Relaxed point defects in Ca3SiO (Pnma)

Each is one defect in a periodic cell, named by the atoms that it adds and removes. Nearby atoms may have rearranged, and its site needn't be the most stable one. Unless it was free, the lattice is the bulk crystal's, which may come from another functional.

One interstitial H atom (Ca48HO16Si16, charge +1), loosely relaxed in r2SCAN:
81
Lattice="-13.2755 0 0 -6.6377 9.3962 6.6563 -6.6377 9.3962 -6.6563" pbc="T T T"
Ca -15.013 9.221 -5.087
Ca -8.372 9.217 -5.081
Ca -18.329 9.3 -4.913
Ca -11.693 9.266 -4.901
Ca -9.947 11.738 -3.554
Ca -16.523 11.737 -3.522
Si -6.646 7.046 -3.354
Si -13.293 7.045 -3.344
O -16.584 9.391 -3.337
O -9.948 9.393 -3.33
Si -13.243 11.745 -3.316
Si -19.877 11.751 -3.337
Ca -16.62 7.045 -3.125
Ca -9.968 7.045 -3.111
Ca -8.204 4.542 -1.755
Ca -14.837 4.585 -1.762
Ca -14.838 9.504 -1.765
Ca -8.203 9.549 -1.756
Ca -14.84 13.989 -1.754
Ca -21.489 13.913 -1.746
Ca -11.525 4.522 -1.585
Ca -4.887 4.519 -1.585
Ca -18.162 9.571 -1.584
Ca -11.523 9.569 -1.583
Ca -18.146 13.887 -1.561
Ca -11.524 13.921 -1.59
Ca -13.219 7.045 -0.235
Ca -6.598 7.046 -0.231
Ca -19.83 16.442 -0.159
Ca -13.206 16.443 -0.202
Si -23.205 16.441 -0.063
Si -9.926 2.352 0.006
Si -3.279 2.352 -0.006
O -13.27 4.705 0.008
O -6.635 4.699 -0.006
Si -16.609 7.045 -0.003
Si -9.994 7.045 0.004
O -13.271 9.387 0.007
O -6.635 9.394 -0.005
Si -16.555 11.739 -0.006
Si -9.926 11.739 0.006
O -19.901 14.09 -0.005
O -13.264 14.098 -0.007
Si -16.618 16.441 -0.016
Ca -13.331 2.338 0.173
Ca -6.664 2.352 0.231
Ca -19.939 11.74 0.231
Ca -13.331 11.755 0.174
Ca -15.05 4.818 1.544
Ca -15.052 9.272 1.541
Ca -8.377 4.878 1.574
Ca -8.379 9.213 1.573
Ca -21.648 14.265 1.571
Ca -15.008 14.271 1.579
Ca -11.68 4.726 1.73
Ca -5.072 4.832 1.747
Ca -18.348 9.259 1.748
Ca -11.682 9.363 1.732
Ca -11.688 14.187 1.742
Ca -18.33 14.221 1.754
H -12.252 7.048 2.234
Ca -16.583 11.748 3.102
Ca -9.886 11.748 3.134
O -16.585 4.694 3.317
O -9.962 4.702 3.325
Si -6.664 7.045 3.318
O -16.584 9.396 3.316
O -9.963 9.387 3.325
Si -19.88 11.742 3.341
Si -13.24 11.736 3.319
O -23.221 14.094 3.321
O -16.587 14.093 3.327
Si -13.366 7.044 3.397
Ca -16.638 7.045 3.496
Ca -9.971 7.045 3.53
Ca -8.202 9.498 4.901
Ca -14.85 9.571 4.91
Ca -18.159 9.567 5.067
Ca -11.507 9.6 5.098
O -19.902 9.391 6.649
O -13.264 9.397 6.652

One interstitial H atom (Ca48HO16Si16, charge -1), relaxed in r2SCAN:
81
Lattice="-13.2755 0 0 -6.6377 9.3962 6.6563 -6.6377 9.3962 -6.6563" pbc="T T T"
O -13.299 9.396 -6.651
Ca -15.041 9.213 -5.097
Ca -18.246 9.232 -5.006
Ca -8.336 9.224 -5.043
Ca -11.697 9.234 -4.918
Ca -9.96 11.738 -3.556
Ca -16.59 11.761 -3.547
O -16.593 9.394 -3.351
O -3.324 4.687 -3.316
Si -13.306 7.046 -3.327
Si -6.65 7.055 -3.336
O -9.957 9.395 -3.336
Si -19.899 11.746 -3.326
Si -13.24 11.741 -3.315
Ca -16.594 7.032 -3.104
Ca -9.951 7.055 -3.102
Ca -14.865 4.53 -1.737
Ca -8.24 4.544 -1.724
Ca -14.865 9.551 -1.745
Ca -8.243 9.56 -1.718
Ca -21.526 13.928 -1.709
Ca -14.855 13.94 -1.75
Ca -4.916 4.522 -1.593
Ca -11.548 4.561 -1.593
Ca -18.202 9.561 -1.629
Ca -11.543 9.558 -1.584
Ca -18.189 13.93 -1.601
Ca -11.527 13.901 -1.567
Ca -13.282 7.051 -0.22
Ca -6.619 7.052 -0.227
Ca -19.91 16.433 -0.227
Ca -13.26 16.435 -0.241
H -9.959 0.003 0.001
Si -3.297 2.344 0
Si -9.938 2.6 0.03
O -13.29 4.707 0
O -6.634 4.707 0.003
Si -16.623 7.055 0.005
Si -9.988 7.1 -0.011
O -19.907 9.397 -0.003
O -13.288 9.395 0.003
Si -16.571 11.739 -0.004
Si -9.93 11.693 0.014
O -19.905 14.084 0
O -13.287 14.085 -0.002
Si -23.256 16.194 -0.026
Si -16.623 16.449 0.001
Ca -13.288 2.359 0.228
Ca -6.656 2.357 0.243
Ca -19.91 11.741 0.222
Ca -13.303 11.74 0.227
Ca -15.005 4.864 1.602
Ca -8.392 4.891 1.568
Ca -14.992 9.231 1.63
Ca -8.376 9.237 1.586
Ca -21.647 14.23 1.594
Ca -15.004 14.273 1.594
Ca -11.669 4.862 1.709
Ca -18.33 9.24 1.745
Ca -11.678 9.236 1.719
Ca -11.681 14.246 1.725
Ca -18.331 14.265 1.738
Ca -5.065 4.855 1.75
Ca -9.968 11.738 3.106
Ca -16.601 11.761 3.102
O -9.958 4.709 3.335
O -3.324 4.688 3.322
Si -13.296 7.048 3.327
Si -6.679 7.052 3.318
O -9.964 9.398 3.336
Si -19.889 11.748 3.329
Si -13.27 11.739 3.338
O -16.596 14.106 3.316
O -16.602 9.4 3.352
Ca -16.603 7.032 3.552
Ca -9.96 7.055 3.555
Ca -8.224 9.557 4.919
Ca -14.951 9.566 5.007
Ca -11.584 9.567 5.044
Ca -18.155 9.583 5.098
O -19.897 9.396 6.652

One interstitial S atom (Ca48O16SSi16), loosely relaxed in r2SCAN:
81
Lattice="-13.2755 0 0 -6.6377 9.3962 6.6563 -6.6377 9.3962 -6.6563" pbc="T T T"
Ca -11.643 9.599 -5.01
Ca -8.276 9.596 -5.011
Ca -18.3 9.005 -4.947
Ca -14.894 9.004 -4.944
Ca -16.597 11.755 -3.785
Ca -9.968 7.053 -3.63
Si -19.869 11.714 -3.361
Si -13.322 11.713 -3.361
Si -13.294 7.02 -3.343
Si -6.632 7.023 -3.34
O -16.598 9.348 -3.341
O -9.959 9.391 -3.346
O -9.962 14.047 -3.337
O -16.598 14.114 -3.28
Ca -9.949 11.714 -3.097
Ca -16.598 6.992 -3.018
Ca -14.925 4.446 -1.652
Ca -11.676 5.017 -1.718
Ca -8.244 5.02 -1.719
Ca -11.631 9.195 -1.679
Ca -8.287 9.188 -1.679
Ca -18.24 9.597 -1.682
Ca -14.954 9.598 -1.682
Ca -14.945 13.849 -1.676
Ca -18.245 13.852 -1.67
Ca -21.562 14.238 -1.676
Ca -11.628 14.232 -1.669
Ca -4.991 4.448 -1.646
S -9.96 1.083 -0.005
Si -3.322 2.318 -0.003
Ca -12.823 2.351 0.005
Ca -7.105 2.351 0.004
Si -9.966 3.36 -0.011
O -13.323 4.722 0
O -6.599 4.723 0
Si -16.589 7.032 -0.001
Ca -13.581 7.053 -0.007
Si -9.956 7.082 0.009
Ca -6.325 7.052 0.002
O -19.904 9.389 0
O -13.288 9.39 0.001
Ca -20.166 11.715 0.004
Si -16.602 11.724 -0.007
Ca -13.044 11.717 0.015
Si -9.967 11.683 -0.016
O -19.909 14.049 0.004
O -13.288 14.05 0.003
Si -23.23 16.269 0.006
Ca -19.607 16.391 -0.001
Si -16.584 16.431 0.007
Ca -13.571 16.39 -0.01
O -19.937 18.743 0.001
O -13.26 18.743 0
Ca -4.994 4.445 1.649
Ca -14.931 4.451 1.647
Ca -11.675 5.008 1.719
Ca -8.244 5.013 1.722
Ca -11.629 9.194 1.677
Ca -8.291 9.197 1.676
Ca -18.24 9.594 1.686
Ca -14.957 9.592 1.683
Ca -18.246 13.846 1.677
Ca -14.953 13.851 1.675
Ca -21.571 14.232 1.675
Ca -11.63 14.234 1.678
Ca -16.608 6.99 3.028
Ca -9.96 11.716 3.083
Si -13.285 7.022 3.331
Si -6.637 7.017 3.335
O -16.597 9.346 3.343
O -9.96 9.39 3.347
O -9.961 14.049 3.343
O -16.598 14.116 3.285
Si -19.867 11.715 3.374
Si -13.329 11.713 3.376
Ca -9.958 7.051 3.644
Ca -16.597 11.753 3.776
Ca -18.301 9 4.945
Ca -14.899 8.997 4.951
Ca -11.642 9.596 5.013
Ca -8.276 9.599 5.009

One interstitial P atom (Ca48O16PSi16, charge -1), relaxed in r2SCAN:
81
Lattice="-13.2755 0 0 -6.6377 9.3962 6.6563 -6.6377 9.3962 -6.6563" pbc="T T T"
Ca -11.648 9.612 -4.988
Ca -8.275 9.62 -4.994
Ca -18.284 9.014 -4.943
Ca -14.914 9.01 -4.949
Ca -16.596 11.74 -3.842
Ca -9.951 7.066 -3.628
O -9.957 4.739 -3.352
O -3.32 4.657 -3.293
Si -13.28 7.035 -3.312
Si -6.632 7.032 -3.314
O -16.596 9.332 -3.296
O -9.958 9.403 -3.328
Si -19.888 11.725 -3.336
Si -13.305 11.727 -3.333
O -16.596 14.134 -3.266
O -9.958 14.051 -3.327
Ca -9.966 11.724 -3.067
Ca -16.595 6.995 -2.992
Ca -11.657 5.042 -1.683
Ca -8.258 5.037 -1.685
Ca -8.286 9.215 -1.658
Ca -18.234 9.621 -1.666
Ca -14.95 9.621 -1.674
Ca -18.239 13.838 -1.664
Ca -14.952 13.839 -1.663
Ca -21.567 14.235 -1.654
Ca -11.625 14.244 -1.654
Ca -14.917 4.443 -1.628
Ca -4.998 4.442 -1.628
Ca -11.623 9.207 -1.65
P -9.959 1.157 0.017
Ca -12.743 2.34 0.013
Ca -7.173 2.342 0.019
Si -3.321 2.331 0.021
Si -9.955 3.417 0.02
O -13.319 4.741 0.018
O -6.597 4.742 0.018
Si -16.595 7.037 0.018
Ca -13.598 7.064 0.02
Ca -6.319 7.066 0.016
Si -9.956 7.153 0.017
O -19.898 9.401 0.019
O -13.293 9.401 0.02
Ca -20.161 11.724 0.023
Si -16.597 11.727 0.021
Ca -13.025 11.725 0.018
Si -9.955 11.711 0.019
O -19.902 14.052 0.019
O -13.29 14.052 0.019
Si -23.231 16.27 0.017
Ca -19.603 16.391 0.016
Si -16.597 16.436 0.019
Ca -13.591 16.391 0.023
O -19.904 18.727 0.019
O -13.289 18.725 0.019
Ca -14.918 4.441 1.663
Ca -4.997 4.448 1.662
Ca -11.656 5.039 1.72
Ca -8.258 5.042 1.723
Ca -11.63 9.206 1.695
Ca -8.293 9.208 1.688
Ca -18.241 9.611 1.712
Ca -14.957 9.619 1.706
Ca -18.237 13.848 1.7
Ca -14.953 13.839 1.701
Ca -21.566 14.247 1.691
Ca -11.625 14.247 1.69
Ca -16.587 6.993 3.033
Ca -9.96 11.726 3.102
O -16.596 9.33 3.334
Si -13.28 7.03 3.354
Si -6.632 7.034 3.355
O -9.958 9.403 3.365
Si -19.887 11.728 3.368
Si -13.307 11.725 3.366
Ca -9.955 7.065 3.668
Ca -16.6 11.741 3.879
Ca -18.277 9.01 4.989
Ca -14.907 9.018 4.981
Ca -11.642 9.62 5.032
Ca -8.268 9.618 5.025

One interstitial N atom (Ca48NO16Si16, charge -1), relaxed in r2SCAN:
81
Lattice="-13.2755 0 0 -6.6377 9.3962 6.6563 -6.6377 9.3962 -6.6563" pbc="T T T"
Ca -17.871 9.418 -5.299
Ca -11.404 9.398 -5.194
Ca -14.696 9.06 -4.772
Ca -8.042 9.235 -4.823
Ca -16.339 11.695 -3.774
Ca -9.838 11.733 -3.467
Si -19.928 11.787 -3.369
Si -13.201 6.945 -3.276
Si -6.619 7.019 -3.317
O -16.576 9.348 -3.277
O -9.923 9.395 -3.347
Si -13.232 11.76 -3.288
Ca -10.044 7.054 -3.231
Ca -16.76 7.037 -3.106
Ca -18.403 9.663 -1.892
Ca -8.212 4.707 -1.759
Ca -11.752 9.537 -1.818
Ca -14.839 14.004 -1.771
Ca -14.872 4.647 -1.739
Ca -21.482 14.069 -1.743
Ca -4.934 4.382 -1.575
Ca -11.547 4.536 -1.614
Ca -18.15 13.784 -1.642
Ca -11.512 13.903 -1.579
Ca -8.441 9.404 -1.511
Ca -15.115 9.48 -1.474
Ca -13.215 7.05 -0.163
Ca -6.43 7.052 -0.209
Ca -19.72 16.431 -0.233
Ca -13.151 16.452 -0.164
Si -10.082 2.557 -0.141
Si -3.285 2.353 0.01
O -13.287 4.708 -0.007
O -6.655 4.698 0.009
Si -16.572 7.031 0.024
Si -9.969 7.094 -0.042
O -19.889 9.396 -0.02
O -13.273 9.396 0.013
Si -9.948 11.725 -0.008
Si -16.577 11.752 0.021
O -19.887 14.08 -0.025
O -13.259 14.09 -0.01
Si -23.231 16.344 -0.025
Si -16.551 16.43 0.004
O -19.841 18.742 -0.002
Ca -13.375 2.361 0.139
Ca -20.042 11.739 0.172
Ca -13.333 11.737 0.16
Ca -7.027 2.287 0.287
N -9.215 1.231 0.713
Ca -11.449 9.318 1.503
Ca -18.055 9.37 1.459
Ca -15.008 4.869 1.59
Ca -8.377 5.091 1.563
Ca -21.619 14.306 1.599
Ca -14.992 14.265 1.569
Ca -5.068 4.677 1.74
Ca -11.688 4.767 1.724
Ca -18.304 14.122 1.709
Ca -11.677 14.152 1.738
Ca -8.14 9.183 1.802
Ca -14.745 9.238 1.895
Ca -9.826 11.736 3.117
Ca -16.477 11.755 3.172
O -16.587 4.692 3.323
O -9.927 4.695 3.295
Si -13.242 7.019 3.321
Si -6.615 7.04 3.328
O -16.609 9.406 3.347
O -9.961 9.394 3.332
Si -19.962 11.781 3.269
Si -13.308 11.785 3.3
O -16.58 14.104 3.299
O -9.965 14.079 3.334
Ca -16.685 7.053 3.479
Ca -10.094 7.051 3.563
Ca -18.508 9.595 4.713
Ca -11.821 9.662 4.826
Ca -8.481 9.444 5.166
Ca -15.218 9.464 5.354
O -19.872 9.408 6.621

One interstitial C atom (CCa48O16Si16, charge +2, atomic moments summing to 0.7 μB), loosely relaxed in r2SCAN:
81
Lattice="-13.2755 0 0 -6.6377 9.3962 6.6563 -6.6377 9.3962 -6.6563" pbc="T T T"
O -13.307 9.406 -6.642
Ca -8.389 9.19 -5.127
Ca -14.989 9.178 -5.008
C -18.274 11.739 -4.963
Ca -18.314 9.225 -4.933
Ca -11.686 9.21 -4.92
Si -19.594 11.739 -3.632
Ca -10.018 11.738 -3.613
O -9.969 4.679 -3.312
Si -13.29 7.035 -3.339
Si -6.676 7.039 -3.341
O -16.556 9.345 -3.285
O -9.924 9.404 -3.347
Ca -16.418 11.737 -3.299
Si -13.224 11.739 -3.298
O -16.554 14.128 -3.286
Ca -16.652 7.025 -3.139
Ca -9.955 7.051 -3.116
Ca -14.894 4.654 -1.76
Ca -8.172 9.506 -1.783
Ca -21.464 13.978 -1.769
Ca -8.247 4.625 -1.725
Ca -14.816 9.422 -1.732
Ca -14.827 14.057 -1.717
Ca -4.937 4.519 -1.607
Ca -11.62 4.6 -1.646
Ca -11.5 9.557 -1.582
Ca -11.516 13.921 -1.592
Ca -18.122 14.002 -1.561
Ca -18.11 9.474 -1.547
Ca -6.621 7.042 -0.221
Ca -13.207 7.055 -0.186
Ca -19.895 16.442 -0.22
Ca -13.208 16.429 -0.186
Si -9.841 11.739 -0.063
Ca -13.458 2.344 -0.012
Si -3.335 2.345 -0.026
O -13.314 4.733 -0.043
O -6.67 4.68 0.012
Si -16.619 7.042 0.003
Si -9.953 7.033 -0.003
O -19.897 9.405 -0.022
O -13.256 9.401 0.008
Si -16.575 11.741 -0.024
O -19.897 14.079 -0.026
O -13.256 14.083 0.011
Si -23.231 16.442 -0.001
Si -16.62 16.434 0.001
Ca -13.356 11.743 0.173
Ca -6.612 2.345 0.274
Ca -19.862 11.742 0.298
Si -10.305 2.344 0.371
Ca -15.017 4.893 1.543
Ca -15.008 9.233 1.597
Ca -8.384 9.236 1.553
Ca -21.646 14.244 1.565
Ca -14.997 14.245 1.612
Ca -11.662 4.856 1.712
Ca -8.338 4.902 1.659
Ca -5.04 4.873 1.724
Ca -18.33 9.193 1.737
Ca -11.704 9.27 1.747
Ca -11.689 14.21 1.735
Ca -18.318 14.287 1.724
Ca -16.638 11.738 3.023
Ca -9.884 11.738 3.135
O -16.565 4.677 3.31
Si -13.313 7.04 3.315
Si -6.652 7.045 3.318
O -16.603 9.401 3.345
O -9.974 9.4 3.31
O -9.972 14.076 3.309
Si -19.881 11.738 3.353
Si -13.341 11.74 3.382
Ca -16.596 7.03 3.54
Ca -10.013 7.054 3.516
Ca -8.243 9.427 4.882
Ca -14.87 9.453 4.919
Ca -18.241 9.482 5.023
Ca -11.563 9.563 5.063
O -6.674 9.352 6.611

One interstitial C atom (CCa48O16Si16, charge +4), relaxed in r2SCAN:
81
Lattice="-13.2755 0 0 -6.6377 9.3962 6.6563 -6.6377 9.3962 -6.6563" pbc="T T T"
Ca -14.992 9.311 -5.058
Ca -8.351 9.279 -5.047
Ca -18.321 9.221 -4.938
Ca -11.661 9.224 -4.941
Ca -16.694 11.703 -3.468
Ca -9.949 11.736 -3.541
O -16.587 4.719 -3.337
O -9.946 4.712 -3.302
Si -13.228 7.046 -3.265
Si -6.685 7.046 -3.319
O -16.586 9.374 -3.338
O -9.948 9.38 -3.301
Si -19.901 11.751 -3.347
Si -13.252 11.763 -3.337
O -16.623 14.038 -3.305
Ca -9.879 7.046 -3.188
Ca -16.54 7.047 -3.128
Ca -14.876 4.535 -1.717
Ca -8.184 4.482 -1.745
Ca -14.878 9.559 -1.715
Ca -8.186 9.612 -1.744
Ca -21.507 13.93 -1.738
Ca -14.949 13.866 -1.685
Ca -11.592 4.475 -1.647
Ca -4.91 4.583 -1.622
Ca -18.187 9.509 -1.626
Ca -11.596 9.621 -1.649
Ca -11.523 13.875 -1.582
Ca -18.198 13.975 -1.594
Ca -6.541 7.045 -0.247
Ca -19.944 16.441 -0.209
Ca -13.341 16.441 -0.153
Ca -13.374 7.045 -0.135
Si -23.307 16.442 -0.062
Si -9.944 2.357 -0.003
Si -3.299 2.359 0.005
O -6.605 4.645 -0.028
O -13.246 4.705 0
Si -16.624 7.048 0.026
O -19.88 9.446 -0.03
O -13.247 9.386 0.001
Si -16.574 11.733 0.007
Si -9.944 11.733 -0.003
O -19.917 14.111 0
O -13.281 14.11 -0.037
Si -16.585 16.444 -0.014
O -19.917 18.771 -0.001
Ca -6.547 2.31 0.129
Ca -19.822 11.78 0.13
Ca -13.284 2.337 0.205
Ca -13.284 11.753 0.207
Si -9.618 7.045 0.359
Ca -8.33 4.517 1.626
Ca -14.985 4.799 1.6
C -8.332 7.046 1.634
Ca -18.259 9.342 1.65
Ca -14.984 9.293 1.605
Ca -8.33 9.576 1.626
Ca -21.633 14.177 1.597
Ca -14.99 14.21 1.606
Ca -4.985 4.751 1.653
Ca -18.299 14.263 1.717
Ca -11.685 14.269 1.721
Ca -11.702 4.744 1.77
Ca -11.7 9.348 1.768
Si -7.044 7.046 2.912
Ca -16.588 11.752 3.119
Ca -10.056 11.785 3.19
O -3.338 4.709 3.319
Si -13.268 7.046 3.296
O -16.615 9.383 3.32
Si -19.89 11.73 3.32
Si -13.264 11.739 3.311
O -9.984 9.449 3.351
Ca -16.466 7.046 3.464
Ca -10.067 7.045 3.559
Ca -14.872 9.558 4.921
Ca -8.312 9.62 4.973
Ca -11.563 9.514 5.059
Ca -18.164 9.612 5.072
O -6.645 9.376 6.621

One interstitial C atom (CCa48O16Si16, atomic moments summing to 0.8 μB), loosely relaxed in r2SCAN:
81
Lattice="-13.2755 0 0 -6.6377 9.3962 6.6563 -6.6377 9.3962 -6.6563" pbc="T T T"
Ca -8.532 9.306 -5.199
Ca -15.268 9.396 -5.234
Ca -18.513 9.066 -4.759
Ca -11.872 9.279 -4.812
Ca -16.858 11.687 -3.597
Ca -10.005 11.726 -3.504
Si -13.292 11.766 -3.39
Si -13.292 7.018 -3.339
Si -6.712 6.967 -3.277
O -16.613 9.341 -3.264
O -9.994 9.391 -3.341
Si -19.963 11.762 -3.264
O -9.97 14.082 -3.325
Ca -9.951 7.059 -3.212
Ca -16.413 7.03 -3.131
Ca -14.783 9.622 -1.861
Ca -11.694 4.691 -1.768
Ca -8.149 9.493 -1.828
Ca -8.279 4.673 -1.701
Ca -4.997 4.696 -1.704
Ca -15.016 13.813 -1.653
Ca -11.688 13.989 -1.712
Ca -18.336 14.054 -1.743
Ca -14.962 4.413 -1.595
Ca -21.658 13.931 -1.597
Ca -18.072 9.411 -1.453
Ca -11.463 9.464 -1.498
Ca -13.409 16.423 -0.271
Si -9.749 2.652 -0.203
Ca -13.401 7.05 -0.231
Ca -6.677 7.062 -0.103
Ca -20.037 16.446 -0.114
Si -3.321 2.337 -0.016
O -13.244 4.676 0.012
O -6.614 4.72 -0.008
Si -16.593 7.004 0.029
Si -9.964 7.067 -0.011
O -13.295 9.393 -0.011
O -6.644 9.397 0.02
Si -16.595 11.736 -0.014
Si -9.978 11.742 0.003
O -19.935 14.089 -0.007
O -13.304 14.077 -0.02
Si -23.248 16.372 0.004
Si -16.64 16.402 -0.01
O -13.364 18.73 -0.004
Ca -6.499 2.371 0.072
Ca -19.853 11.735 0.109
Ca -13.219 11.737 0.23
Ca -13.095 2.286 0.317
C -10.675 1.405 0.678
Ca -15.126 9.295 1.473
Ca -8.479 9.354 1.496
Ca -4.919 4.834 1.615
Ca -11.562 5.005 1.597
Ca -18.222 14.224 1.585
Ca -11.591 14.288 1.622
Ca -14.874 4.75 1.731
Ca -8.212 4.774 1.715
Ca -21.538 14.098 1.72
Ca -14.922 14.194 1.667
Ca -11.781 9.19 1.808
Ca -18.446 9.287 1.898
Ca -16.616 11.76 3.113
Ca -10.127 11.732 3.157
O -9.979 4.677 3.284
Si -13.306 7.026 3.332
Si -6.662 7.019 3.305
O -9.966 9.388 3.329
Si -19.853 11.765 3.337
Si -13.262 11.773 3.323
O -16.608 14.111 3.292
O -9.949 14.075 3.338
O -16.586 9.409 3.357
Ca -16.576 7.045 3.514
Ca -9.818 7.045 3.518
Ca -14.702 9.51 4.741
Ca -8.123 9.625 4.82
Ca -11.444 9.392 5.167
Ca -18.041 9.468 5.297
O -13.326 9.412 6.636

One interstitial C atom (CCa48O16Si16, charge -2), loosely relaxed in r2SCAN:
81
Lattice="-13.2755 0 0 -6.6377 9.3962 6.6563 -6.6377 9.3962 -6.6563" pbc="T T T"
Ca -18.065 9.147 -5.069
Ca -14.886 8.977 -4.951
Ca -8.179 9.236 -4.98
Ca -11.56 9.558 -5.046
Ca -16.493 11.645 -3.966
Ca -9.71 11.737 -3.408
O -3.325 4.674 -3.309
Si -13.256 6.967 -3.333
Si -6.597 7.049 -3.314
Ca -10.143 7.079 -3.328
O -9.922 9.408 -3.348
Si -19.879 11.745 -3.314
Si -13.268 11.708 -3.332
O -9.962 14.079 -3.33
O -16.576 9.312 -3.239
Ca -16.673 7.012 -2.935
Ca -14.862 13.858 -1.783
Ca -14.898 4.513 -1.707
Ca -11.612 4.638 -1.675
Ca -8.25 4.88 -1.736
Ca -11.622 9.561 -1.687
Ca -18.259 9.677 -1.698
Ca -18.176 13.741 -1.694
Ca -21.502 14.205 -1.715
Ca -4.982 4.339 -1.603
Ca -8.302 9.284 -1.645
Ca -14.97 9.624 -1.626
Ca -11.526 13.852 -1.584
Ca -13.306 7.079 -0.253
Ca -13.199 16.45 -0.327
Si -10.113 2.789 -0.191
Si -9.998 7.113 -0.066
Ca -6.33 7.052 -0.103
Si -23.265 16.237 -0.053
Ca -19.546 16.411 -0.144
O -13.189 0.029 -0.005
Si -3.226 2.35 0.022
O -6.646 4.705 -0.003
O -13.333 4.764 0.001
O -19.894 9.402 0.007
O -13.275 9.413 0.015
Si -9.96 11.691 -0.035
O -19.876 14.075 -0.026
O -13.263 14.086 -0.019
Si -16.502 16.48 0.021
O -19.814 18.712 0.001
Ca -7.226 2.243 0.13
Si -16.564 7.084 0.086
Ca -20.154 11.743 0.116
Si -16.55 11.751 0.064
Ca -13.259 2.416 0.254
Ca -13.28 11.746 0.282
C -9.541 1.081 0.393
Ca -15.009 4.91 1.618
Ca -8.382 5.042 1.556
Ca -11.574 9.22 1.635
Ca -21.586 14.328 1.632
Ca -14.973 14.308 1.57
Ca -5.076 4.512 1.719
Ca -11.661 4.913 1.68
Ca -8.283 9.158 1.661
Ca -18.25 9.528 1.722
Ca -18.272 13.971 1.682
Ca -11.65 14.267 1.72
Ca -14.898 9.235 1.757
Ca -9.876 11.734 3.017
O -9.937 4.696 3.3
Si -6.673 7.023 3.262
Si -13.235 7.055 3.341
O -9.935 9.396 3.331
Si -19.947 11.748 3.288
Ca -16.353 11.806 3.287
O -16.572 14.157 3.259
Ca -16.856 7.045 3.423
O -16.578 9.424 3.385
Si -13.254 11.736 3.355
Ca -9.99 7.044 3.648
Ca -8.22 9.575 4.976
Ca -11.629 9.669 4.976
Ca -14.992 9.193 5.158
Ca -18.061 9.765 5.16

One interstitial C atom (CCa48O16Si16, charge -1, atomic moments summing to 0.4 μB), loosely relaxed in r2SCAN:
81
Lattice="-13.2755 0 0 -6.6377 9.3962 6.6563 -6.6377 9.3962 -6.6563" pbc="T T T"
Ca -15.267 9.4 -5.213
Ca -8.517 9.388 -5.189
Ca -18.492 9.043 -4.775
Ca -11.865 9.259 -4.826
Ca -16.807 11.668 -3.712
Ca -10.072 11.733 -3.47
Si -13.297 7.021 -3.329
Si -6.708 6.957 -3.279
O -9.992 9.399 -3.34
Si -19.947 11.749 -3.289
Si -13.27 11.766 -3.349
O -9.959 14.086 -3.328
Ca -9.888 7.065 -3.239
O -16.602 9.323 -3.228
Ca -16.412 7.028 -3.082
Ca -11.692 4.727 -1.778
Ca -8.157 9.514 -1.818
Ca -14.789 9.64 -1.842
Ca -18.339 14.017 -1.77
Ca -8.327 4.613 -1.652
Ca -5.018 4.667 -1.719
Ca -15.029 13.785 -1.65
Ca -11.697 14.06 -1.729
Ca -14.965 4.382 -1.582
Ca -21.667 13.911 -1.586
Ca -11.477 9.408 -1.512
Ca -18.077 9.452 -1.463
Si -9.778 2.64 -0.19
Ca -13.459 7.047 -0.195
Ca -13.487 16.422 -0.243
Ca -20.04 16.456 -0.159
Ca -6.681 7.066 -0.134
Si -3.352 2.342 -0.003
O -13.245 4.691 0.004
O -6.594 4.739 -0.004
Si -16.599 7.029 0.049
Si -9.953 7.081 -0.014
O -13.291 9.396 -0.004
O -6.644 9.404 0.02
Si -16.612 11.742 0.009
Si -9.972 11.726 -0.006
O -19.932 14.092 -0.015
O -13.302 14.078 -0.023
Si -23.236 16.343 -0.008
Si -16.651 16.428 -0.002
O -13.397 18.712 -0.013
Ca -6.535 2.387 0.132
Ca -12.949 2.261 0.235
Ca -19.852 11.742 0.153
Ca -13.16 11.742 0.192
C -10.656 1.275 0.657
Ca -8.463 9.342 1.51
Ca -15.11 9.369 1.501
Ca -4.898 4.859 1.602
Ca -11.534 5.019 1.563
Ca -18.209 14.259 1.565
Ca -11.585 14.312 1.617
Ca -14.845 4.667 1.734
Ca -8.201 4.768 1.715
Ca -21.522 14.126 1.729
Ca -14.902 14.128 1.688
Ca -11.777 9.175 1.804
Ca -18.437 9.261 1.893
Ca -10.118 11.736 3.131
Ca -16.704 11.779 3.165
O -9.975 4.682 3.283
Si -13.302 7.023 3.329
Si -6.668 7.02 3.318
O -9.972 9.391 3.325
Si -19.89 11.765 3.32
Si -13.256 11.762 3.304
O -16.612 14.131 3.269
O -9.948 14.075 3.337
O -16.589 9.417 3.357
Ca -9.829 7.042 3.54
Ca -16.501 7.051 3.481
Ca -14.753 9.586 4.79
Ca -8.143 9.637 4.83
Ca -11.475 9.426 5.149
Ca -18.058 9.426 5.299
O -13.327 9.42 6.636
